Relaxed structures from a DFT study of these cases:
- In in place of one Si atom in the top plane of the Si-terminated PtSi(011) surface; axes b < a < c
- In in place of one Si atom 1.9 Å below the Si-terminated PtSi(011) surface; axes b < a < c
- In in place of one Si atom 3.1 Å below the Si-terminated PtSi(011) surface; axes b < a < c
- In in place of one Si atom 5.1 Å below the Si-terminated PtSi(011) surface; axes b < a < c

They can include metastable forms, forms that only their symmetry keeps from distorting, and reference structures, such as a clean host or a free molecule. Many lattices were held, and may come from another functional. Learned potentials proposed many of the starting structures, and made any amorphous part.

A slab (1 In, 32 Pt and 31 Si atoms), relaxed in rev-vdW-DF2 with the first 20 atoms held:
64
Lattice="8.9815 0 0 -1.863 8.7861 0 0 0 24.9" pbc="T T F"
Si 0.197 2.176 5.5
Si 5.962 3.749 5.5
Si 3.756 6.569 5.5
Si 0.54 8.143 5.5
Pt 2.426 1.629 6.359
Pt 6.959 1.682 6.359
Pt 5.985 6.022 6.359
Pt 1.537 6.075 6.359
Pt -0.69 4.241 6.709
Pt 3.758 4.189 6.709
Pt -1.664 8.582 6.709
Pt 2.869 8.634 6.709
Si 4.755 2.121 7.567
Si 1.539 3.695 7.567
Si -0.667 6.514 7.567
Si 5.098 8.088 7.567
Si 1.659 0.991 8.597
Si 7.425 2.565 8.597
Si 5.218 5.384 8.597
Si 2.002 6.958 8.597
Pt 3.86 0.468 9.517
Pt 8.394 0.517 9.514
Pt 2.972 4.906 9.505
Pt 7.421 4.861 9.515
Pt 5.192 3.043 9.794
Pt 0.724 3.07 9.8
Pt -0.232 7.441 9.794
Pt 4.284 7.469 9.798
Si 6.166 0.956 10.633
Si 2.97 2.557 10.639
Si 0.742 5.348 10.616
Si 6.53 6.951 10.638
Si -0.147 1.429 11.74
Si 6.624 4.245 11.736
Si 3.421 5.827 11.724
Si 1.204 8.635 11.74
Pt -0.149 3.71 12.627
Pt 4.396 3.763 12.602
Pt 3.421 8.098 12.631
Pt -1.022 8.158 12.625
Pt 2.15 1.917 12.824
Pt 6.621 1.881 12.817
Pt 1.2 6.273 12.787
Pt 5.726 6.312 12.829
Si 4.395 1.457 13.724
Si 2.119 4.176 13.715
Si -1.009 5.875 13.747
Si 5.698 8.571 13.743
Si 7.952 3.16 14.911
Si 4.76 4.752 14.897
Si 2.536 7.54 14.911
Si 1.155 0.301 14.993
Pt 5.651 2.616 15.593
Pt 1.256 2.677 15.613
Pt 0.31 6.982 15.574
Pt 4.791 7.101 15.562
Pt 3.437 0.852 15.814
Pt 7.912 0.903 15.783
Pt 2.526 5.213 15.803
Pt 7.016 5.221 15.796
Si 5.708 0.329 16.717
Si 0.263 4.756 16.722
Si 3.48 3.143 16.765
In 7.004 7.545 17.438

A slab (1 In, 32 Pt and 31 Si atoms), relaxed in rev-vdW-DF2 with the first 20 atoms held:
64
Lattice="8.9815 0 0 -1.863 8.7861 0 0 0 24.9" pbc="T T F"
Si 0.197 2.176 5.5
Si 5.962 3.749 5.5
Si 3.756 6.569 5.5
Si 0.54 8.143 5.5
Pt 2.426 1.629 6.359
Pt 6.959 1.682 6.359
Pt 5.985 6.022 6.359
Pt 1.537 6.075 6.359
Pt -0.69 4.241 6.709
Pt 3.758 4.189 6.709
Pt -1.664 8.582 6.709
Pt 2.869 8.634 6.709
Si 4.755 2.121 7.567
Si 1.539 3.695 7.567
Si -0.667 6.514 7.567
Si 5.098 8.088 7.567
Si 1.659 0.991 8.597
Si 7.425 2.565 8.597
Si 5.218 5.384 8.597
Si 2.002 6.958 8.597
Pt 3.868 0.472 9.531
Pt 8.388 0.523 9.513
Pt 2.977 4.916 9.515
Pt 7.417 4.853 9.553
Pt -0.225 7.434 9.738
Pt 0.72 3.078 9.808
Pt 5.198 3.05 9.789
Pt 4.279 7.477 9.816
Si 6.161 0.962 10.649
Si 2.982 2.577 10.599
Si 0.739 5.358 10.628
Si 6.508 6.924 10.636
Si -0.143 1.456 11.75
Si 3.405 5.843 11.747
Si 6.631 4.242 11.779
Si 1.177 8.66 11.754
Pt -1.096 8.08 12.397
Pt 4.4 3.797 12.646
Pt -0.144 3.72 12.682
Pt 3.379 8.101 12.696
Pt 6.606 1.882 12.824
Pt 2.184 2.007 12.772
Pt 1.178 6.284 12.806
Pt 5.691 6.296 12.876
Si 4.387 1.494 13.78
Si 2.105 4.216 13.805
Si -1.001 5.908 13.789
Si 5.664 8.573 13.756
In 1.266 0.373 14.818
Si 4.792 4.768 14.924
Si 8.02 3.144 14.991
Si 2.531 7.58 15.009
Pt 5.73 2.687 15.653
Pt 4.829 7.081 15.669
Pt 1.307 2.836 15.771
Pt 0.334 6.885 15.766
Pt 7.841 0.855 15.887
Pt 2.613 5.273 15.891
Pt 7.026 5.253 15.864
Pt 3.602 0.922 15.952
Si 3.583 3.219 16.842
Si 7.032 7.545 16.788
Si 5.729 0.326 16.89
Si 0.295 4.735 16.879

A slab (1 In, 32 Pt and 31 Si atoms), relaxed in rev-vdW-DF2 with the first 20 atoms held:
64
Lattice="8.9815 0 0 -1.863 8.7861 0 0 0 24.9" pbc="T T F"
Si 0.197 2.176 5.5
Si 5.962 3.749 5.5
Si 3.756 6.569 5.5
Si 0.54 8.143 5.5
Pt 2.426 1.629 6.359
Pt 6.959 1.682 6.359
Pt 5.985 6.022 6.359
Pt 1.537 6.075 6.359
Pt -0.69 4.241 6.709
Pt 3.758 4.189 6.709
Pt -1.664 8.582 6.709
Pt 2.869 8.634 6.709
Si 4.755 2.121 7.567
Si 1.539 3.695 7.567
Si -0.667 6.514 7.567
Si 5.098 8.088 7.567
Si 1.659 0.991 8.597
Si 7.425 2.565 8.597
Si 5.218 5.384 8.597
Si 2.002 6.958 8.597
Pt 3.865 0.466 9.512
Pt 8.396 0.505 9.487
Pt 2.966 4.914 9.507
Pt 7.422 4.864 9.504
Pt 5.194 3.047 9.799
Pt 0.73 3.075 9.795
Pt -0.225 7.433 9.812
Pt 4.285 7.462 9.796
Si 2.987 2.564 10.637
Si 6.532 6.952 10.642
Si 6.143 0.939 10.657
Si 0.741 5.349 10.652
Si -0.139 1.408 11.695
Si 6.622 4.26 11.727
Si 3.394 5.83 11.723
Si 1.194 8.634 11.752
Pt -0.15 3.773 12.617
Pt 4.401 3.847 12.602
Pt 3.427 8.039 12.609
Pt -1.023 8.129 12.65
Pt 2.016 1.935 12.722
Pt 6.758 1.919 12.772
Pt 5.74 6.332 12.834
Pt 1.202 6.255 12.853
Si 2.129 4.136 13.725
Si 5.649 8.577 13.736
Si -1.027 5.836 13.757
In 4.391 1.492 13.891
Si 7.911 3.074 14.935
Si 1.214 0.313 14.953
Si 4.772 4.643 14.963
Si 2.522 7.508 14.979
Pt 1.248 2.624 15.619
Pt 4.805 7.008 15.647
Pt 0.256 6.946 15.663
Pt 2.5 5.172 15.831
Pt 7.009 5.202 15.843
Pt 7.903 0.788 15.853
Pt 5.716 2.598 15.989
Pt 3.382 0.751 16.169
Si 0.26 4.651 16.776
Si 7.031 7.5 16.781
Si 5.689 0.231 16.858
Si 3.43 3.11 16.858

A slab (1 In, 32 Pt and 31 Si atoms), relaxed in rev-vdW-DF2 with the first 20 atoms held:
64
Lattice="8.9815 0 0 -1.863 8.7861 0 0 0 24.9" pbc="T T F"
Si 0.197 2.176 5.5
Si 5.962 3.749 5.5
Si 3.756 6.569 5.5
Si 0.54 8.143 5.5
Pt 2.426 1.629 6.359
Pt 6.959 1.682 6.359
Pt 5.985 6.022 6.359
Pt 1.537 6.075 6.359
Pt -0.69 4.241 6.709
Pt 3.758 4.189 6.709
Pt -1.664 8.582 6.709
Pt 2.869 8.634 6.709
Si 4.755 2.121 7.567
Si 1.539 3.695 7.567
Si -0.667 6.514 7.567
Si 5.098 8.088 7.567
Si 1.659 0.991 8.597
Si 7.425 2.565 8.597
Si 5.218 5.384 8.597
Si 2.002 6.958 8.597
Pt 3.912 0.538 9.329
Pt 8.396 0.522 9.536
Pt 7.406 4.837 9.535
Pt 2.974 4.926 9.547
Pt -0.287 7.39 9.748
Pt 0.738 3.081 9.805
Pt 5.202 3.064 9.835
Pt 4.291 7.482 9.815
Si 6.163 0.955 10.662
Si 2.974 2.556 10.669
Si 0.73 5.351 10.676
Si 6.512 6.94 10.684
In 1.228 8.557 11.699
Si -0.127 1.397 11.777
Si 6.615 4.204 11.756
Si 3.411 5.824 11.783
Pt -0.176 3.665 12.66
Pt 4.387 3.75 12.665
Pt 3.56 8.029 12.794
Pt -1.163 8.111 12.761
Pt 6.619 1.873 12.863
Pt 2.117 1.963 12.907
Pt 1.198 6.153 12.921
Pt 5.733 6.22 12.877
Si 4.404 1.436 13.772
Si 2.132 4.14 13.819
Si -1.026 5.788 13.797
Si 5.688 8.557 13.832
Si 1.21 0.334 14.984
Si 7.969 3.119 14.975
Si 4.761 4.71 14.969
Si 2.533 7.506 14.984
Pt 5.696 2.581 15.677
Pt 1.262 2.656 15.712
Pt 0.264 6.967 15.669
Pt 4.829 7.047 15.683
Pt 3.459 0.833 15.874
Pt 7.936 0.825 15.915
Pt 2.508 5.205 15.896
Pt 7.011 5.218 15.891
Si 5.694 0.302 16.84
Si 3.502 3.125 16.844
Si 0.264 4.698 16.855
Si 7.054 7.516 16.853
